Relaxed surfaces of CdIr2Se4 (Fd-3m)

Miller indices refer to the conventional cell with roughly a = 10.7 Å. A slab's termination, or an adsorbate's site, needn't be the most stable one. Unless it was free, the lattice is the bulk crystal's, which may come from another functional.

A (100) slab (8 Cd, 16 Ir and 32 Se atoms), relaxed in r2SCAN with the first 26 atoms held:
56
Lattice="7.5854 0 0 0 15.1709 0 0 0 25.1074" pbc="T T F"
Se 1.625 1.896 11.021
Se 5.961 1.896 11.021
Se 1.625 9.482 11.021
Se 5.961 9.482 11.021
Ir 0 0 11.213
Ir 0 3.793 11.213
Ir 0 7.585 11.213
Ir 0 11.378 11.213
Se 1.625 5.689 11.405
Se 5.961 5.689 11.405
Se 1.625 13.274 11.405
Se 5.961 13.274 11.405
Cd 3.793 1.896 12.554
Cd 3.793 9.482 12.554
Se 0 4.064 13.703
Se 0 7.314 13.703
Se 0 11.65 13.703
Se 0 14.899 13.703
Ir 1.896 5.689 13.895
Ir 5.689 5.689 13.895
Ir 1.896 13.274 13.895
Ir 5.689 13.274 13.895
Se 3.793 4.064 14.087
Se 3.793 7.314 14.087
Se 3.793 11.65 14.087
Se 3.793 14.899 14.087
Cd 0 13.274 7.81
Se 3.793 0.339 8.316
Se 3.793 11.039 8.316
Se 3.793 3.504 8.378
Se 3.793 7.874 8.378
Se 0 0.433 8.707
Ir 1.921 1.965 8.657
Ir 5.664 1.965 8.657
Se 0 3.625 8.676
Se 0 7.753 8.676
Ir 1.921 9.413 8.657
Ir 5.664 9.413 8.657
Se 0 10.945 8.707
Cd 3.793 13.274 9.718
Cd 3.793 5.689 9.815
Cd 0 1.942 15.346
Cd 0 9.436 15.346
Ir 3.793 3.829 16.441
Se 2.136 5.689 16.432
Se 5.45 5.689 16.432
Ir 3.793 7.549 16.441
Se 2.261 13.274 16.402
Se 5.324 13.274 16.402
Ir 3.793 0.081 16.46
Ir 3.793 11.297 16.46
Se 2.216 1.916 16.766
Se 5.37 1.916 16.766
Se 2.216 9.462 16.766
Se 5.37 9.462 16.766
Cd 0 13.274 17.418

A (111) slab (8 Cd, 16 Ir and 32 Se atoms), relaxed in r2SCAN:
56
Lattice="7.5854 0 0 0 13.1383 0 0 0 26.767" pbc="T T F"
Ir 5.689 3.224 7.503
Cd 1.896 5.548 8.398
Se 1.896 8.004 8.812
Se 0.338 10.819 8.797
Se 3.454 10.819 8.797
Se 4.066 4.188 8.92
Se 7.312 4.188 8.92
Se 1.896 1.102 9.036
Se 5.689 1.359 8.955
Se 5.689 7.654 8.953
Cd 5.689 11.812 9.012
Ir 0.002 8.757 10.229
Ir 3.791 8.757 10.229
Ir 0.013 2.172 10.34
Ir 3.779 2.172 10.34
Ir 5.689 5.499 10.282
Ir 1.896 12.048 10.293
Se 1.896 9.845 11.477
Se 5.689 3.294 11.583
Se 4.068 6.759 11.674
Se 7.31 6.759 11.674
Se 5.689 9.554 11.654
Se 0.285 0.136 11.755
Se 3.507 0.136 11.755
Se 1.896 2.943 11.767
Cd 1.896 5.494 12.553
Cd 5.689 12.035 12.658
Ir 5.689 7.683 13.338
Ir 1.896 1.076 13.429
Cd 1.896 9.862 14.109
Cd 5.689 3.265 14.213
Se 5.689 5.816 15
Se 4.078 8.622 15.012
Se 7.3 8.622 15.012
Se 0.275 2 15.093
Se 3.518 2 15.093
Se 1.896 12.343 15.113
Se 1.896 5.465 15.184
Se 5.689 12.052 15.29
Ir 3.806 6.587 16.427
Ir 7.572 6.587 16.427
Ir 3.795 0.002 16.538
Ir 7.583 0.002 16.538
Ir 1.896 3.26 16.485
Ir 5.689 9.849 16.474
Se 5.689 7.656 17.731
Se 1.896 1.105 17.814
Se 0.273 4.571 17.847
Se 3.52 4.571 17.847
Se 1.896 7.4 17.812
Cd 1.896 10.085 17.755
Se 5.689 0.755 17.954
Se 4.131 11.078 17.97
Se 7.247 11.078 17.97
Cd 5.689 3.211 18.369
Ir 1.896 5.534 19.264

A (100) slab (4 Cd, 8 Ir and 16 Se atoms), relaxed in r2SCAN with the first 14 atoms held:
28
Lattice="7.5854 0 0 0 7.5854 0 0 0 23.9585" pbc="T T F"
Se 0.272 0 9.872
Se 3.521 0 9.872
Ir 1.896 1.896 10.064
Ir 1.896 5.689 10.064
Se 0.272 3.793 10.256
Se 3.521 3.793 10.256
Cd 5.689 0 11.405
Se 1.896 2.168 12.554
Se 1.896 5.418 12.554
Ir 0 3.793 12.746
Ir 3.793 3.793 12.746
Se 5.689 2.168 12.938
Se 5.689 5.418 12.938
Cd 1.896 0 14.087
Se 5.689 1.562 7.2
Se 5.689 6.023 7.2
Ir 0.006 0 7.541
Ir 3.787 0 7.541
Se 1.896 1.658 7.535
Se 1.896 5.927 7.535
Cd 5.689 3.793 8.548
Ir 5.689 1.855 15.327
Se 4.122 3.793 15.271
Se 7.256 3.793 15.271
Ir 5.689 5.73 15.327
Se 4.098 0 15.601
Se 7.28 0 15.601
Cd 1.896 3.793 16.575

A (311) slab (8 Cd, 16 Ir and 32 Se atoms), relaxed in r2SCAN with the first 22 atoms held:
56
Lattice="7.5854 0 0 -3.7927 12.579 0 0 0 27.3177" pbc="T T F"
Ir 1.896 2.859 11.407
Ir 0 9.148 11.407
Ir 3.793 9.148 11.407
Cd 5.689 0.572 11.811
Se -1.896 10.7 11.926
Se 1.896 10.536 12.273
Se 0.272 4.492 12.389
Se 3.521 4.492 12.389
Ir 1.896 6.29 13.024
Se 0.272 8.087 13.659
Se 3.521 8.087 13.659
Se 1.896 2.043 13.775
Se 5.689 1.879 14.122
Cd -1.896 12.007 14.237
Ir 0 3.431 14.641
Ir 3.793 3.431 14.641
Ir 1.896 9.72 14.641
Cd -1.896 7.433 15.045
Se 1.896 4.982 15.16
Se 5.689 4.818 15.508
Se 0.272 11.354 15.623
Se 3.521 11.354 15.623
Se 4.087 7.246 6.986
Se 5.688 1.022 7.25
Se 1.882 0.734 7.599
Cd 1.81 11.202 8.07
Ir 3.777 2.249 8.253
Ir -0.01 2.261 8.255
Ir -2.128 8.605 8.314
Se 5.673 3.855 8.548
Cd 2.498 6.237 8.669
Se 1.899 3.687 9.013
Se -0.335 10.184 9.144
Se 4.04 10.284 9.209
Ir -1.912 12.052 9.808
Se 3.496 1.242 10.399
Se 0.291 1.257 10.402
Se -1.891 7.757 10.559
Cd 5.7 4.962 10.88
Se 1.904 7.591 10.88
Ir 5.706 0.546 16.261
Se -0.243 2.337 16.878
Se 4.115 2.404 16.926
Se 1.897 8.857 16.967
Se -1.941 8.722 17.266
Cd 1.907 6.198 17.736
Ir 5.811 4.097 17.828
Ir 3.771 10.298 17.765
Cd 1.949 1.271 17.904
Ir 0.001 10.195 17.864
Se 1.889 11.802 18.443
Ir -1.191 6.888 18.764
Se -1.934 11.49 18.832
Se 4.318 5.64 18.982
Se 0 4.885 19.267
Se -0.006 8.629 19.748

A (110) slab (6 Cd, 12 Ir and 24 Se atoms), relaxed in r2SCAN with the first 14 atoms held:
42
Lattice="7.5854 0 0 0 10.7274 0 0 0 24.1333" pbc="T T F"
Se 5.689 5.172 10.983
Se 1.896 5.556 10.983
Ir 5.689 2.682 11.254
Ir 1.896 8.046 11.254
Se 5.689 0.192 11.526
Se 1.896 10.535 11.526
Ir 0 0 13.151
Ir 3.793 0 13.151
Se 4.064 2.49 13.151
Se 7.314 2.49 13.151
Cd 1.896 4.023 13.151
Cd 5.689 6.705 13.151
Se 0.272 8.238 13.151
Se 3.521 8.238 13.151
Se 5.689 0.436 7.056
Se 1.896 10.291 7.056
Ir 5.689 2.701 7.705
Se 5.689 5.208 7.685
Se 1.896 5.519 7.685
Ir 1.896 8.027 7.705
Cd 1.896 1.082 9.125
Cd 5.689 9.645 9.125
Se 4.03 2.896 9.398
Se 7.348 2.896 9.398
Ir 0 5.364 9.37
Ir 3.793 5.364 9.37
Se 0.238 7.831 9.398
Se 3.555 7.831 9.398
Se 5.689 0.213 14.766
Se 1.896 10.514 14.766
Ir 5.689 2.712 15.074
Ir 1.896 8.015 15.074
Se 5.689 5.136 15.348
Se 1.896 5.591 15.348
Cd 1.896 1.87 16.298
Cd 5.689 8.858 16.298
Ir 0 5.364 16.722
Ir 3.793 5.364 16.722
Se 4.078 2.943 16.987
Se 7.301 2.943 16.987
Se 0.285 7.785 16.987
Se 3.508 7.785 16.987

A (210) slab (10 Cd, 20 Ir and 40 Se atoms), relaxed in r2SCAN with the first 28 atoms held:
70
Lattice="10.7274 0 0 -5.3637 11.9936 0 0 0 26.0315" pbc="T T F"
Se 5.172 2.313 10.788
Ir 2.682 2.399 11.046
Ir 0 8.396 11.046
Se 2.49 8.653 10.96
Se -2.49 8.138 11.132
Se 0.192 2.485 11.303
Cd 4.023 6.596 11.645
Se 0.192 10.708 11.987
Ir 0 4.797 12.245
Se 8.238 5.055 12.159
Ir 2.682 10.794 12.245
Se 2.49 4.54 12.331
Se 5.172 10.88 12.503
Cd 6.705 2.998 12.845
Se -0.192 7.11 13.187
Ir 0 1.199 13.444
Se 2.49 1.457 13.359
Ir -2.682 7.196 13.444
Se 8.238 0.942 13.53
Se 5.556 7.282 13.702
Cd -1.341 11.394 14.044
Se 0.192 3.512 14.386
Ir 2.682 3.598 14.644
Ir 5.364 9.595 14.644
Se 2.874 9.852 14.558
Se -2.874 9.337 14.73
Se 5.172 3.684 14.901
Cd 1.341 7.796 15.243
Se 0.399 1.402 7.054
Se 3.111 7.691 7.308
Ir 2.656 1.338 7.676
Se 5.178 1.297 7.681
Se -3.166 7.491 7.867
Se 4.957 10.352 7.875
Ir 5.332 8.003 8.262
Cd 1.791 5.812 8.449
Se 7.772 3.927 8.471
Se 2.935 3.399 8.796
Ir 5.38 3.566 8.753
Ir 2.811 9.635 8.769
Se 0.263 9.683 8.866
Cd 9.457 1.942 9.023
Se 5.525 5.918 9.628
Se 2.891 0.227 9.778
Ir 7.994 6.043 9.801
Ir 5.375 0.003 9.863
Se 2.514 11.817 9.947
Se -0.216 6.093 10.093
Cd -4.307 9.96 10.141
Se 5.156 11.896 15.599
Se 2.953 5.749 15.742
Ir 5.389 5.994 15.802
Se 7.881 6.19 15.763
Ir 2.633 11.947 15.881
Se 5.519 0.139 16.092
Cd -1.237 4.068 16.654
Se 5.612 8.299 16.832
Ir -2.552 8.384 16.937
Ir 5.386 2.5 16.984
Se 2.892 2.719 17.025
Cd 1.901 0.299 17.13
Se 7.793 2.09 17.224
Se -0.257 7.704 17.42
Ir -0.074 10.076 17.469
Se 5.266 4.76 18.032
Ir 2.789 5.19 18.014
Se 2.21 10.545 17.963
Cd 3.043 7.879 18.263
Se -2.288 10.344 18.387
Se 0.455 5.206 18.45
